Relaxed structures: I4/mmm In(101) on P63/mmc Cr2AlC(10-10)

8 cells of In(101) on 2 of Cr2AlC(10-10), with [10-1] along [1-210]; the film is strained by −2.0% and −4.7% in the plane and +5.4% along its normal. The learned potential PET-MAD placed the film on the substrate, for up to three pairs of terminations. DFT then relaxed up to 6 Å on each side of the interface, with the rest of the substrate held and the rest of the film rigid, and the same atoms of each slab alone.

The interface (Al20C20Cr40In40), relaxed in r2SCAN+rVV10:
120
Lattice="5.6485 0 0 0 12.6033 0 0 0 38.4" pbc="T T F"
Al 0.001 9.453 6.532
Al 2.826 9.453 6.532
Cr 1.414 7.415 7.423
Cr 4.238 7.415 7.423
Cr 1.412 11.487 7.425
Cr 4.237 11.487 7.425
C 2.824 0.086 7.872
C 5.648 0.086 7.872
C 0.002 6.215 7.869
C 2.826 6.215 7.869
Cr 1.413 1.02 8.82
Cr 4.237 1.02 8.82
Cr 1.414 5.283 8.822
Cr 4.238 5.283 8.822
Al 1.413 9.451 8.887
Al 4.237 9.451 8.887
Al 0 3.152 9.485
Al 2.824 3.152 9.485
Cr 0.001 7.343 9.609
Cr 2.825 7.343 9.609
Cr 0.004 11.563 9.61
Cr 2.828 11.563 9.61
C 1.414 0.038 10.424
C 4.238 0.038 10.424
C 1.413 6.263 10.425
C 4.237 6.263 10.425
Cr 0.001 1.098 11.247
Cr 2.825 1.098 11.247
Cr 0.002 5.206 11.246
Cr 2.826 5.206 11.246
Al 0 9.45 11.261
Al 2.824 9.45 11.261
Al 1.412 3.148 12.024
Al 4.236 3.148 12.024
Cr 1.413 7.364 12.046
Cr 4.238 7.364 12.046
Cr 1.415 11.543 12.043
Cr 4.239 11.543 12.043
C 0 0 12.844
C 2.824 0 12.844
C 0 6.302 12.844
C 2.824 6.302 12.844
Cr 1.413 1.061 13.676
Cr 4.235 1.06 13.677
Cr 1.412 5.242 13.674
Cr 4.233 5.241 13.674
Al 1.421 9.457 13.677
Al 4.225 9.458 13.677
Al -0.001 3.153 14.459
Al 2.822 3.154 14.46
Cr 2.822 7.381 14.467
Cr 5.645 7.374 14.462
Cr 0 11.542 14.474
Cr 2.824 11.533 14.476
C 1.409 6.332 15.298
C 4.232 6.33 15.297
C 1.413 12.585 15.308
C 4.235 12.585 15.309
Al 5.644 9.46 16.028
Cr 0 1.063 16.11
Cr 2.824 1.073 16.093
Cr 2.819 5.246 16.084
Cr 5.643 5.255 16.103
Al 2.819 9.465 16.25
Al 1.384 3.152 16.877
Al 4.26 3.15 16.876
Cr 1.387 7.349 16.924
Cr 4.247 7.351 16.924
Cr 1.393 11.579 16.944
Cr 4.258 11.576 16.943
C 0.002 0.01 17.822
C 2.826 0.042 17.755
C 2.809 6.301 17.756
C 5.636 6.337 17.81
Cr 1.385 5.19 18.43
Cr 4.22 5.193 18.416
Cr 1.41 1.126 18.485
Cr 4.243 1.122 18.478
In 0.026 9.512 18.697
Al 2.814 3.186 19.183
Al 5.645 3.145 19.437
In 2.84 8.047 19.406
In 2.826 11.102 19.489
In 5.572 6.042 20.629
In 5.635 12.56 20.682
In 2.731 5.425 20.938
In 2.79 1.188 21.07
In 0.098 8.808 21.549
In 3.037 9.912 22.223
In 4.862 3.407 22.353
In 0.708 1.236 23.65
In 2.224 4.083 23.623
In 2.53 7.36 23.635
In 5.356 6.188 23.698
In 0.41 10.758 23.712
In 3.456 12.529 23.708
In 4.432 1.212 26.404
In 1.607 2.788 26.404
In 4.432 4.363 26.404
In 1.607 5.938 26.404
In 4.432 7.514 26.404
In 1.607 9.089 26.404
In 4.432 10.665 26.404
In 1.607 12.24 26.404
In 2.576 1.205 29.212
In 5.4 2.78 29.212
In 2.576 4.356 29.212
In 5.4 5.931 29.212
In 2.576 7.506 29.212
In 5.4 9.082 29.212
In 2.576 10.657 29.212
In 5.4 12.232 29.212
In 0.722 1.207 32.008
In 3.546 2.782 32.008
In 0.722 4.357 32.008
In 3.546 5.933 32.008
In 0.722 7.508 32.008
In 3.546 9.084 32.008
In 0.722 10.659 32.008
In 3.546 12.235 32.008

The strained slab of I4/mmm In(101) alone (In40), relaxed in r2SCAN+rVV10:
40
Lattice="5.6485 0 0 0 12.6033 0 0 0 25.6" pbc="T T F"
In 2.365 1.387 7.148
In 5.192 2.963 7.148
In 5.193 6.113 7.147
In 2.366 7.688 7.149
In 5.187 9.263 7.148
In 2.362 10.839 7.144
In 5.186 12.415 7.147
In 2.37 4.538 7.151
In 0.625 1.367 9.973
In 3.446 2.95 9.975
In 0.619 4.518 9.974
In 3.445 6.101 9.975
In 0.624 7.668 9.974
In 3.451 9.252 9.976
In 0.63 10.819 9.974
In 3.453 12.402 9.976
In 4.322 1.38 12.802
In 1.498 2.955 12.802
In 4.322 4.53 12.802
In 1.498 6.106 12.802
In 4.322 7.681 12.802
In 1.498 9.257 12.802
In 4.322 10.832 12.802
In 1.498 12.408 12.802
In 2.466 1.372 15.61
In 5.29 2.947 15.61
In 2.466 4.523 15.61
In 5.29 6.098 15.61
In 2.466 7.674 15.61
In 5.29 9.249 15.61
In 2.466 10.825 15.61
In 5.29 12.4 15.61
In 0.612 1.374 18.405
In 3.436 2.95 18.405
In 0.612 4.525 18.405
In 3.436 6.1 18.405
In 0.612 7.676 18.405
In 3.436 9.251 18.405
In 0.612 10.826 18.405
In 3.436 12.402 18.405
